Relaxed surfaces of K2Ge2O3 (I213)

Miller indices refer to the conventional cell with roughly a = 7.9 Å. A slab's termination, or an adsorbate's site, needn't be the most stable one. Unless it was free, the lattice is the bulk crystal's, which may come from another functional.

A (100) slab (12 Ge, 12 K and 18 O atoms), relaxed in r2SCAN with the first 14 atoms held:
42
Lattice="8.0118 0 0 0 8.0118 0 0 0 25.7508" pbc="T T F"
K 4.038 0.032 11.786
K 7.98 0.032 11.849
K 0.032 3.974 11.849
K 3.974 3.974 11.786
O 2.003 5.982 11.818
O 6.009 6.035 11.818
Ge 5.864 5.864 13.676
Ge 2.147 6.153 13.676
O 1.977 0 13.82
O 4.006 2.003 13.794
O 6.035 4.006 13.82
O 4.006 6.009 13.847
Ge 2.147 1.859 13.965
Ge 5.864 2.147 13.965
K 0 0.21 7.922
K 0 3.796 7.922
K 4.012 0.229 7.982
O 5.993 1.948 7.957
O 2.019 2.058 7.957
K 4 3.777 7.982
Ge 1.881 1.891 9.746
Ge 6.13 2.115 9.746
O 0 6.009 9.714
O 5.972 4.038 9.799
O 2.04 7.979 9.799
O 0 2.003 9.959
Ge 6.151 5.866 9.956
Ge 1.86 6.152 9.956
O 5.951 1.945 15.815
O 2.061 2.061 15.815
K 0.039 4.059 15.765
K 7.973 7.959 15.765
K 3.974 0.019 15.917
K 4.037 3.987 15.917
O 6.147 4.058 17.638
O 1.865 7.959 17.638
Ge 1.833 1.915 17.687
O 0 2.003 17.705
Ge 6.179 2.091 17.687
O 0 6.009 17.985
Ge 6.924 4.898 18.988
Ge 1.088 7.12 18.988

A (210) slab (24 Ge, 24 K and 36 O atoms), relaxed in r2SCAN:
84
Lattice="8.0118 0 0 0 17.9149 0 0 0 26.3938" pbc="T T F"
K 0.369 9.17 7.822
K 7.999 0.169 7.968
Ge 2.404 6.339 8.017
O 1.958 4.715 8.187
Ge 4.989 16.554 8.212
O 6.169 1.908 8.882
O 4.056 6.347 8.871
Ge 5.806 6.704 8.926
O 1.925 10.829 8.882
O 3.985 15.262 8.942
Ge 2.075 15.372 8.955
K 4.032 3.469 9.321
K 0.045 3.627 9.534
K 3.854 12.527 9.463
K 0.048 12.542 9.641
O 5.998 17.007 9.609
O 1.961 17.065 9.704
Ge 6.146 0.974 10.362
O 6.193 5.763 10.408
O 7.972 9.744 10.484
Ge 1.88 10.108 10.486
O 1.883 14.315 10.482
O 0.031 0.915 10.649
Ge 1.872 0.73 10.695
Ge 6.16 9.749 10.753
O 5.865 11.532 11.19
K 0.18 7.243 11.506
K 3.957 7.347 11.518
K 7.928 16.146 11.462
K 4.063 16.153 11.501
O 1.866 11.689 11.576
O 4.082 4.559 12.139
Ge 5.922 4.766 12.056
Ge 2.133 13.434 12.13
Ge 5.845 13.152 12.214
O 4.01 13.444 12.23
O 2.06 0.014 12.443
Ge 2.212 4.604 12.386
O 6.051 8.989 12.487
K 4.052 1.816 13.09
K 7.934 1.82 13.21
O 6.105 6.23 13.187
O 2.1 6.311 13.207
K 3.928 10.721 13.184
K 0.046 10.724 13.304
O 2.045 3.552 13.907
Ge 6.218 7.936 14.008
O 6.066 12.527 13.95
O 0.004 17.011 14.164
Ge 1.839 17.303 14.18
Ge 1.916 7.774 14.338
O 0.076 7.982 14.255
Ge 6.139 17.021 14.264
O 5.872 0.852 14.818
K 7.963 5.193 14.876
K 4.186 5.297 14.888
K 0.057 14.302 14.892
K 3.922 14.31 14.932
O 1.859 1.008 15.204
Ge 2.155 2.791 15.641
O 4.037 11.625 15.745
Ge 5.878 11.811 15.699
Ge 5.886 2.433 15.907
O 3.966 2.797 15.91
O 5.889 16.141 15.911
O 2.187 6.777 15.986
Ge 2.14 11.566 16.031
O 5.967 13.39 16.69
K 4.054 -0.001 16.752
O 1.992 13.448 16.785
K 7.86 0.014 16.93
K 4.051 8.914 16.86
K 0.026 9.072 17.073
Ge 6.081 15.084 17.439
O 5.931 1.711 17.511
Ge 1.801 5.837 17.468
O 0.05 6.193 17.523
O 2.163 10.632 17.512
O 7.991 15.193 17.452
O 5.964 7.826 18.207
Ge 0.983 13.901 18.182
Ge 6.41 6.202 18.377
K 3.993 12.371 18.426
K 4.374 3.371 18.572

A (110) slab (16 Ge, 16 K and 24 O atoms), relaxed in r2SCAN with the first 22 atoms held:
56
Lattice="6.9384 0 0 -2.3128 13.0832 0 0 0 26.8904" pbc="T T F"
Ge 3.553 4.788 11.825
Ge -1.073 11.33 11.825
K 2.258 1.635 12.029
Ge 5.532 1.635 12.029
O 4.641 3.282 12.048
Ge 0.906 8.177 12.029
K 4.571 8.177 12.029
O 0.015 9.823 12.048
K 0.018 4.88 12.074
K 2.331 11.422 12.074
O 4.641 0.796 13.445
O 0.015 7.338 13.445
O 2.298 1.625 14.843
K 2.331 6.516 14.817
O 4.61 8.166 14.843
K -2.295 13.057 14.817
Ge 3.553 0.236 14.861
K 4.644 3.322 14.861
Ge -1.073 6.777 14.861
K 0.018 9.864 14.861
Ge 1.24 3.153 15.066
Ge 3.553 9.694 15.066
O 2.348 4.012 8.001
K 2.356 6.336 8.941
K 4.587 3.327 9.009
K -0.069 9.642 9.139
K 0.045 0.218 9.223
Ge 1.238 3.447 9.194
O -0.062 4.869 9.341
Ge 3.396 9.952 9.335
O 2.188 11.242 9.324
Ge -1.051 6.378 9.381
Ge 1.215 12.939 9.399
O 4.651 10.594 10.449
O 4.638 0.739 10.575
O 4.538 5.804 10.559
O 0.055 7.425 10.601
O -0.079 12.289 10.613
O 2.247 4.025 10.81
O 2.356 4.123 16.109
O 2.269 9.162 16.229
O 4.635 0.692 16.306
O -0.054 7.423 16.291
O -0.007 2.426 16.357
O 4.703 10.541 16.469
Ge 5.85 1.513 17.511
O 2.358 6.662 17.532
Ge 1.237 8.065 17.495
Ge -1.228 11.579 17.523
Ge 3.222 4.924 17.75
K 4.647 7.984 17.713
K 2.3 11.428 17.708
O -2.218 13.025 17.671
K 2.334 1.826 17.914
K 0.032 4.838 17.9
O 2.242 4.122 18.916

A (301) slab (20 Ge, 20 K and 30 O atoms), relaxed in r2SCAN with the first 25 atoms held:
70
Lattice="8.0118 0 0 4.0059 12.6677 0 0 0 28.1364" pbc="T T F"
O 5.982 0.633 12.031
O 6.009 6.942 12.023
O 10.015 6.992 12.039
O 8.012 2.542 12.639
K 8.043 8.907 12.644
K 3.974 8.887 12.704
Ge 6.153 2.351 12.756
Ge 1.859 2.625 12.847
O 2.029 4.434 13.298
Ge 9.87 6.243 13.749
Ge 6.153 6.517 13.84
K 7.98 12.648 13.891
O 8.012 6.326 13.956
K 4.038 12.628 13.951
O 2.003 1.875 14.556
O 6.009 1.925 14.573
O 5.982 8.234 14.565
K 4.038 3.84 15.178
K 7.98 3.82 15.238
O 8.012 10.143 15.173
Ge 6.153 9.952 15.289
Ge 9.87 10.226 15.381
O 10.041 12.034 15.831
Ge 5.864 1.175 16.282
Ge 2.147 1.449 16.373
Ge 5.914 0.19 7.776
Ge 5.663 3.661 8.068
Ge 2.679 4.703 8.24
O 5.88 1.858 8.429
K 4.159 10.189 8.923
O 4.11 3.813 9.028
K 7.96 10.132 9.01
O 10.117 11.975 9.306
O 2.156 5.611 9.669
O 6.103 12.045 9.663
K 8.15 1.231 10.155
Ge 10.191 7.439 10.234
O 3.982 7.763 10.179
K 3.883 1.325 10.262
Ge 5.848 7.683 10.312
O 6.09 9.493 10.758
K 8.014 5.11 11.342
Ge 5.904 11.325 11.279
Ge 10.153 11.595 11.321
O 3.934 11.366 11.402
K 4.06 5.039 11.504
K 3.975 7.566 16.393
O 4.005 1.244 16.484
K 8.059 7.567 16.481
O 10.017 9.426 17.04
O 1.924 3.114 17.103
O 5.982 9.616 17.106
O 4.007 5.114 17.533
Ge 2.154 4.839 17.836
K 8.067 11.422 17.825
K 3.925 11.483 17.775
Ge 5.875 5.176 17.863
O 6.123 7.008 18.268
Ge 5.827 8.771 18.794
O 3.979 8.677 18.93
Ge 10.169 8.943 18.887
K 4.209 2.578 19.176
K 7.853 2.61 19.206
O 6.032 4.519 19.495
O 10.078 10.682 19.481
O 2.025 4.508 19.563
O 6.05 0.687 19.773
K 8.037 6.194 20.122
K 4.013 6.177 20.197
Ge 10.071 11.965 20.789

A (301) slab (20 Ge, 20 K and 30 O atoms), relaxed in r2SCAN with the first 25 atoms held:
70
Lattice="8.0118 0 0 4.0059 12.6677 0 0 0 28.1364" pbc="T T F"
O 5.982 0.633 12.031
O 6.009 6.942 12.023
O 10.015 6.992 12.039
O 8.012 2.542 12.639
K 8.043 8.907 12.644
K 3.974 8.887 12.704
Ge 6.153 2.351 12.756
Ge 1.859 2.625 12.847
O 2.029 4.434 13.298
Ge 9.87 6.243 13.749
Ge 6.153 6.517 13.84
K 7.98 12.648 13.891
O 8.012 6.326 13.956
K 4.038 12.628 13.951
O 2.003 1.875 14.556
O 6.009 1.925 14.573
O 5.982 8.234 14.565
K 4.038 3.84 15.178
K 7.98 3.82 15.238
O 8.012 10.143 15.173
Ge 6.153 9.952 15.289
Ge 9.87 10.226 15.381
O 10.041 12.034 15.831
Ge 5.864 1.175 16.282
Ge 2.147 1.449 16.373
Ge 5.957 0.333 7.806
Ge 5.884 3.757 8.039
Ge 3.622 5.936 8.417
O 5.834 2.011 8.558
K 4.105 10.222 8.863
O 4.506 4.345 9.03
K 7.926 10.275 8.967
O 10.09 12.053 9.339
O 2.141 5.774 9.525
O 6.072 12.05 9.7
O 4.133 7.284 9.882
K 8.138 1.212 10.178
K 3.86 1.374 10.236
Ge 10.169 7.465 10.269
Ge 6.015 7.616 10.29
O 5.944 9.43 10.645
K 8.058 5.062 11.316
Ge 5.845 11.272 11.279
Ge 10.107 11.609 11.291
O 3.895 11.321 11.39
K 4.058 5.001 11.581
K 3.975 7.572 16.411
O 4.006 1.245 16.472
K 8.055 7.573 16.502
O 10.018 9.429 17.037
O 1.933 3.116 17.089
O 5.98 9.615 17.099
O 4.008 5.114 17.528
Ge 2.148 4.855 17.816
Ge 5.88 5.181 17.845
K 8.067 11.428 17.833
K 3.927 11.48 17.771
O 6.114 7.018 18.277
Ge 5.827 8.781 18.801
O 3.976 8.688 18.929
Ge 10.167 8.952 18.895
K 4.199 2.596 19.165
K 7.854 2.62 19.194
O 2.019 4.517 19.544
O 6.037 4.52 19.477
O 10.076 10.693 19.479
O 6.033 0.699 19.765
K 8.033 6.193 20.119
K 4.015 6.174 20.181
Ge 10.078 11.981 20.785

A (100) slab (24 Ge, 24 K and 36 O atoms), relaxed in r2SCAN:
84
Lattice="8.0118 0 0 0 16.0236 0 0 0 27.6409" pbc="T T F"
K 0.029 0.143 7.919
K 7.992 3.732 7.854
K 4.02 3.757 7.893
K 3.998 0.132 7.959
O 5.989 1.859 7.982
O 2.036 2.009 7.997
Ge 0.964 8.843 8.575
Ge 6.973 11.24 8.658
O 7.973 10.014 9.587
O 0.05 5.794 9.744
Ge 1.883 1.869 9.775
Ge 6.127 2.069 9.756
O 5.927 3.996 9.787
Ge 6.186 5.824 9.9
Ge 1.855 6.055 9.872
O 1.784 8.028 9.898
O 7.968 14.151 9.91
O 2.09 15.959 9.882
O 0.001 1.965 9.982
O 6.173 11.995 10.035
Ge 6.151 13.962 10.029
Ge 1.835 14.145 10.057
K 3.998 7.956 11.638
O 2.075 5.945 11.709
K 4.022 3.92 11.788
O 6.042 6.045 11.777
K 7.964 8.028 11.833
K 3.998 12.06 11.758
K 4.001 0.08 11.871
K 8 0.082 11.938
K 0.026 3.933 11.861
K 0.043 11.973 11.914
O 5.922 14.089 11.871
O 1.987 13.971 11.955
Ge 5.874 5.867 13.633
Ge 2.162 6.123 13.583
O 4.017 9.997 13.649
O 1.987 7.992 13.712
Ge 5.855 13.884 13.732
O 6.036 4.006 13.82
O 4.009 6.006 13.765
Ge 2.154 9.847 13.847
O 6.013 12.018 13.82
Ge 2.154 14.188 13.794
O 1.987 0.02 13.929
O 4.009 2.006 13.876
Ge 5.855 10.151 13.909
Ge 5.874 2.145 14.008
O 4.017 14.038 13.992
Ge 2.162 1.889 14.058
K 8 7.929 15.703
O 1.987 10.065 15.686
K 0.043 12.062 15.726
K 0.026 4.079 15.78
K 4.001 7.931 15.769
O 5.922 9.947 15.77
K 7.964 16.007 15.808
O 6.042 1.967 15.864
O 2.075 2.067 15.931
K 4.022 4.092 15.853
K 3.998 11.975 15.882
K 3.998 0.056 16.003
Ge 1.835 9.89 17.584
Ge 6.151 10.073 17.611
O 6.173 12.04 17.606
Ge 6.186 2.188 17.741
O 0.001 6.046 17.658
O 7.968 9.884 17.731
O 1.784 16.007 17.743
Ge 1.855 1.956 17.769
O 2.09 8.076 17.759
O 0.05 2.218 17.896
O 5.927 4.016 17.854
Ge 6.127 5.943 17.885
Ge 1.883 6.142 17.866
O 7.973 14.021 18.054
Ge 6.973 12.796 18.983
Ge 0.964 15.192 19.066
O 2.036 6.003 19.643
K 4.02 4.255 19.748
O 5.989 6.152 19.659
K 0.029 7.869 19.722
K 3.998 7.88 19.682
K 7.992 4.28 19.787
